Relaxed structures from a DFT study of SiCl2 adsorbed on Si-terminated Mo3Si(110)

They can include metastable forms and reference structures, such as a clean host or a free molecule. Learned potentials proposed many of the starting structures, and made any amorphous part.

A slab (Cl2Mo48Si25), relaxed in rev-vdW-DF2 with the first 32 atoms held:
75
Lattice="11.9807 0 0 -3.9936 11.2955 0 0 0 22.5" pbc="T T F"
Si 5.99 0 6
Si 9.984 1.412 6
Si 1.997 2.824 6
Si 5.99 4.236 6
Si -1.997 5.648 6
Si 1.997 7.06 6
Si 5.99 8.472 6
Si -1.997 9.884 6
Mo 0.499 0.706 6.865
Mo 3.494 0.706 6.865
Mo -0.499 3.53 6.865
Mo 8.486 3.53 6.865
Mo 4.493 6.354 6.865
Mo 7.488 6.354 6.865
Mo 0.499 9.178 6.865
Mo 3.494 9.178 6.865
Mo 7.987 0.706 7.729
Mo 5.99 2.118 7.729
Mo 3.994 3.53 7.729
Mo 1.997 4.942 7.729
Mo 0 6.354 7.729
Mo -1.997 7.766 7.729
Mo 7.987 9.178 7.729
Mo 5.99 10.589 7.729
Mo 1.498 2.118 8.594
Mo 10.483 2.118 8.594
Mo 6.489 4.942 8.594
Mo 9.485 4.942 8.594
Mo 2.496 7.766 8.594
Mo 5.491 7.766 8.594
Mo -1.498 10.589 8.594
Mo 1.498 10.589 8.594
Si 0.011 0.005 9.438
Si 3.986 1.401 9.429
Si 7.989 2.833 9.428
Si -0.014 4.231 9.435
Si 3.998 5.662 9.44
Si 7.989 7.05 9.444
Si -0.004 8.474 9.43
Si 3.987 9.865 9.441
Mo 9.423 0.615 10.312
Mo 6.55 0.789 10.316
Mo 5.429 3.446 10.317
Mo 2.554 3.623 10.319
Mo 1.424 6.289 10.317
Mo -2.547 9.083 10.328
Mo 6.571 9.242 10.323
Mo -1.453 6.447 10.356
Mo 2.006 0.717 11.145
Mo 9.971 3.493 11.13
Mo 0.002 2.111 11.152
Mo 7.971 4.93 11.154
Mo 5.986 6.349 11.168
Mo 3.989 7.761 11.161
Mo 1.996 9.176 11.165
Mo 0.005 10.594 11.151
Mo 4.446 2.053 12.102
Mo 7.531 2.177 12.104
Mo 0.461 4.848 12.064
Mo 3.533 5.011 12.117
Mo 4.452 10.531 12.11
Mo 7.551 10.667 12.096
Mo 8.402 7.661 12.191
Mo -0.418 7.935 12.209
Si 6.036 0.063 12.685
Si 9.941 1.339 12.684
Si 2.045 2.884 12.69
Si 5.938 4.169 12.69
Si 10.001 5.569 12.677
Si 1.948 6.993 12.705
Si 6.021 8.549 12.685
Si -2.044 9.863 12.68
Si -1.312 7.108 14.339
Cl 8.587 7.612 14.867
Cl -0.545 6.45 16.155

A slab (Cl2Mo48Si25), relaxed in rev-vdW-DF2 with the first 32 atoms held:
75
Lattice="11.9807 0 0 -3.9936 11.2955 0 0 0 22.5" pbc="T T F"
Si 5.99 0 6
Si 9.984 1.412 6
Si 1.997 2.824 6
Si 5.99 4.236 6
Si -1.997 5.648 6
Si 1.997 7.06 6
Si 5.99 8.472 6
Si -1.997 9.884 6
Mo 0.499 0.706 6.865
Mo 3.494 0.706 6.865
Mo -0.499 3.53 6.865
Mo 8.486 3.53 6.865
Mo 4.493 6.354 6.865
Mo 7.488 6.354 6.865
Mo 0.499 9.178 6.865
Mo 3.494 9.178 6.865
Mo 7.987 0.706 7.729
Mo 5.99 2.118 7.729
Mo 3.994 3.53 7.729
Mo 1.997 4.942 7.729
Mo 0 6.354 7.729
Mo -1.997 7.766 7.729
Mo 7.987 9.178 7.729
Mo 5.99 10.589 7.729
Mo 1.498 2.118 8.594
Mo 10.483 2.118 8.594
Mo 6.489 4.942 8.594
Mo 9.485 4.942 8.594
Mo 2.496 7.766 8.594
Mo 5.491 7.766 8.594
Mo -1.498 10.589 8.594
Mo 1.498 10.589 8.594
Si 11.978 0.003 9.446
Si 3.985 1.396 9.436
Si 7.997 2.839 9.436
Si 0.003 4.234 9.447
Si 3.997 5.651 9.431
Si 7.979 7.052 9.432
Si 0.008 8.48 9.432
Si 3.99 9.881 9.432
Mo 9.417 0.631 10.324
Mo 6.555 0.791 10.309
Mo 5.427 3.444 10.309
Mo 2.564 3.604 10.322
Mo -1.441 6.441 10.313
Mo -2.553 9.091 10.313
Mo 1.461 6.284 10.362
Mo 6.525 9.25 10.359
Mo 5.99 6.322 11.115
Mo 3.995 7.766 11.13
Mo 1.997 9.209 11.115
Mo 1.996 0.709 11.159
Mo 0 2.119 11.162
Mo 9.985 3.528 11.159
Mo 7.996 4.939 11.154
Mo -0.009 10.592 11.153
Mo 4.448 2.058 12.104
Mo 7.533 2.18 12.103
Mo 0.436 4.848 12.084
Mo 3.558 5.004 12.111
Mo 8.46 7.692 12.099
Mo -0.471 7.839 12.097
Mo 4.425 10.523 12.12
Mo 7.552 10.684 12.084
Si 6.013 0.08 12.668
Si 9.933 1.342 12.7
Si 2.047 2.894 12.7
Si 5.965 4.158 12.671
Si -1.945 5.71 12.69
Si 6.106 8.495 12.748
Si -2.047 9.822 12.69
Si 1.883 7.036 12.759
Si 3.986 7.774 13.695
Cl 4.331 6.137 15.009
Cl 3.7 9.478 14.951

A slab (Cl2Mo48Si25), relaxed in rev-vdW-DF2 with the first 32 atoms held:
75
Lattice="11.9807 0 0 -3.9936 11.2955 0 0 0 22.5" pbc="T T F"
Si 5.99 0 6
Si 9.984 1.412 6
Si 1.997 2.824 6
Si 5.99 4.236 6
Si -1.997 5.648 6
Si 1.997 7.06 6
Si 5.99 8.472 6
Si -1.997 9.884 6
Mo 0.499 0.706 6.865
Mo 3.494 0.706 6.865
Mo -0.499 3.53 6.865
Mo 8.486 3.53 6.865
Mo 4.493 6.354 6.865
Mo 7.488 6.354 6.865
Mo 0.499 9.178 6.865
Mo 3.494 9.178 6.865
Mo 7.987 0.706 7.729
Mo 5.99 2.118 7.729
Mo 3.994 3.53 7.729
Mo 1.997 4.942 7.729
Mo 0 6.354 7.729
Mo -1.997 7.766 7.729
Mo 7.987 9.178 7.729
Mo 5.99 10.589 7.729
Mo 1.498 2.118 8.594
Mo 10.483 2.118 8.594
Mo 6.489 4.942 8.594
Mo 9.485 4.942 8.594
Mo 2.496 7.766 8.594
Mo 5.491 7.766 8.594
Mo -1.498 10.589 8.594
Mo 1.498 10.589 8.594
Si 3.983 1.402 9.429
Si 7.999 2.836 9.438
Si -0.016 4.226 9.442
Si 3.999 5.655 9.431
Si 7.972 7.05 9.438
Si 0.007 8.479 9.434
Si 3.996 9.866 9.442
Si 7.983 11.29 9.445
Mo 9.444 0.614 10.317
Mo 6.554 0.792 10.312
Mo 5.429 3.441 10.318
Mo 2.552 3.612 10.318
Mo 1.433 6.265 10.317
Mo -1.469 6.45 10.323
Mo -2.562 9.105 10.295
Mo 6.563 9.24 10.367
Mo 5.982 6.336 11.141
Mo 3.97 7.741 11.145
Mo 0.008 10.602 11.142
Mo 1.993 0.707 11.162
Mo -0.002 2.12 11.168
Mo 9.985 3.535 11.165
Mo 7.978 4.931 11.166
Mo 1.996 9.177 11.152
Mo 4.445 2.053 12.097
Mo 7.523 2.176 12.114
Mo 0.441 4.881 12.109
Mo 3.536 5.005 12.107
Mo -0.434 7.839 12.083
Mo 4.426 10.523 12.083
Mo 8.427 7.674 12.205
Mo 7.599 10.727 12.193
Si -2 9.789 12.639
Si 6.031 0.062 12.683
Si 9.913 1.353 12.684
Si 2.039 2.893 12.687
Si 5.942 4.177 12.69
Si -1.961 5.72 12.711
Si 1.946 6.992 12.69
Si 5.922 8.502 12.71
Si 7.66 8.4 14.393
Cl 7.728 10.535 14.874
Cl 7.135 7.57 16.222

A slab (Cl2Mo48Si25), relaxed in rev-vdW-DF2 with the first 32 atoms held:
75
Lattice="11.9807 0 0 -3.9936 11.2955 0 0 0 22.5" pbc="T T F"
Si 5.99 0 6
Si 9.984 1.412 6
Si 1.997 2.824 6
Si 5.99 4.236 6
Si -1.997 5.648 6
Si 1.997 7.06 6
Si 5.99 8.472 6
Si -1.997 9.884 6
Mo 0.499 0.706 6.865
Mo 3.494 0.706 6.865
Mo -0.499 3.53 6.865
Mo 8.486 3.53 6.865
Mo 4.493 6.354 6.865
Mo 7.488 6.354 6.865
Mo 0.499 9.178 6.865
Mo 3.494 9.178 6.865
Mo 7.987 0.706 7.729
Mo 5.99 2.118 7.729
Mo 3.994 3.53 7.729
Mo 1.997 4.942 7.729
Mo 0 6.354 7.729
Mo -1.997 7.766 7.729
Mo 7.987 9.178 7.729
Mo 5.99 10.589 7.729
Mo 1.498 2.118 8.594
Mo 10.483 2.118 8.594
Mo 6.489 4.942 8.594
Mo 9.485 4.942 8.594
Mo 2.496 7.766 8.594
Mo 5.491 7.766 8.594
Mo -1.498 10.589 8.594
Mo 1.498 10.589 8.594
Si -0.001 -0.001 9.448
Si 3.98 1.395 9.443
Si 7.992 2.841 9.441
Si -0.012 4.218 9.443
Si 3.996 5.651 9.443
Si 7.984 7.047 9.431
Si 0.014 8.482 9.441
Si 3.982 9.876 9.431
Mo 9.419 0.632 10.315
Mo 6.546 0.795 10.314
Mo 5.407 3.453 10.315
Mo 2.544 3.598 10.288
Mo 1.453 6.25 10.315
Mo -1.433 6.437 10.314
Mo -2.544 9.091 10.315
Mo 6.533 9.24 10.367
Mo 5.994 6.346 11.115
Mo 3.985 7.767 11.115
Mo 1.986 0.699 11.17
Mo -0.003 2.106 11.17
Mo 9.989 3.529 11.166
Mo 7.991 4.94 11.155
Mo 1.993 9.18 11.155
Mo -0.003 10.594 11.166
Mo 4.445 2.069 12.104
Mo 7.533 2.182 12.112
Mo 0.469 4.882 12.105
Mo 8.449 7.711 12.088
Mo -0.454 7.829 12.112
Mo 4.453 10.536 12.087
Mo 7.541 10.665 12.101
Mo 3.629 5.132 12.165
Si 6.036 0.068 12.685
Si 9.935 1.349 12.697
Si 2.069 2.926 12.669
Si 5.959 4.166 12.691
Si -1.948 5.714 12.685
Si 1.943 7.007 12.692
Si -2.039 9.817 12.697
Si 6.012 8.503 12.781
Si 4.702 6.654 13.884
Cl 6.174 5.915 15.269
Cl 3.521 7.798 15.272

A slab (Cl2Mo48Si25), relaxed in rev-vdW-DF2 with the first 32 atoms held:
75
Lattice="11.9807 0 0 -3.9936 11.2955 0 0 0 22.5" pbc="T T F"
Si 5.99 0 6
Si 9.984 1.412 6
Si 1.997 2.824 6
Si 5.99 4.236 6
Si -1.997 5.648 6
Si 1.997 7.06 6
Si 5.99 8.472 6
Si -1.997 9.884 6
Mo 0.499 0.706 6.865
Mo 3.494 0.706 6.865
Mo -0.499 3.53 6.865
Mo 8.486 3.53 6.865
Mo 4.493 6.354 6.865
Mo 7.488 6.354 6.865
Mo 0.499 9.178 6.865
Mo 3.494 9.178 6.865
Mo 7.987 0.706 7.729
Mo 5.99 2.118 7.729
Mo 3.994 3.53 7.729
Mo 1.997 4.942 7.729
Mo 0 6.354 7.729
Mo -1.997 7.766 7.729
Mo 7.987 9.178 7.729
Mo 5.99 10.589 7.729
Mo 1.498 2.118 8.594
Mo 10.483 2.118 8.594
Mo 6.489 4.942 8.594
Mo 9.485 4.942 8.594
Mo 2.496 7.766 8.594
Mo 5.491 7.766 8.594
Mo -1.498 10.589 8.594
Mo 1.498 10.589 8.594
Si 0 0.002 9.442
Si 3.983 1.398 9.434
Si 7.995 2.838 9.435
Si -0.014 4.227 9.441
Si 3.998 5.658 9.432
Si 7.983 7.052 9.437
Si 0.012 8.482 9.437
Si 3.992 9.867 9.444
Mo 9.42 0.624 10.313
Mo 6.55 0.79 10.316
Mo 5.426 3.438 10.318
Mo 2.553 3.615 10.318
Mo 1.435 6.268 10.319
Mo -1.462 6.445 10.32
Mo -2.541 9.098 10.297
Mo 6.559 9.227 10.354
Mo 5.978 6.333 11.133
Mo 2.001 0.71 11.16
Mo 0.001 2.126 11.159
Mo 9.982 3.533 11.165
Mo 7.977 4.932 11.159
Mo 3.983 7.748 11.157
Mo 2 9.18 11.16
Mo 0.002 10.596 11.159
Mo 4.447 2.056 12.104
Mo 7.528 2.181 12.109
Mo 0.446 4.886 12.113
Mo 3.537 5.004 12.11
Mo -0.444 7.845 12.084
Mo 4.449 10.541 12.108
Mo 7.571 10.7 12.06
Mo 8.409 7.645 12.179
Si 6.037 0.064 12.688
Si 9.938 1.349 12.688
Si 2.039 2.894 12.687
Si 5.946 4.183 12.69
Si -1.957 5.721 12.704
Si 1.948 6.998 12.689
Si 5.969 8.53 12.733
Si -2.053 9.792 12.675
Si 7.63 7.874 14.482
Cl 6.864 6.34 15.672
Cl 7.86 9.455 15.82
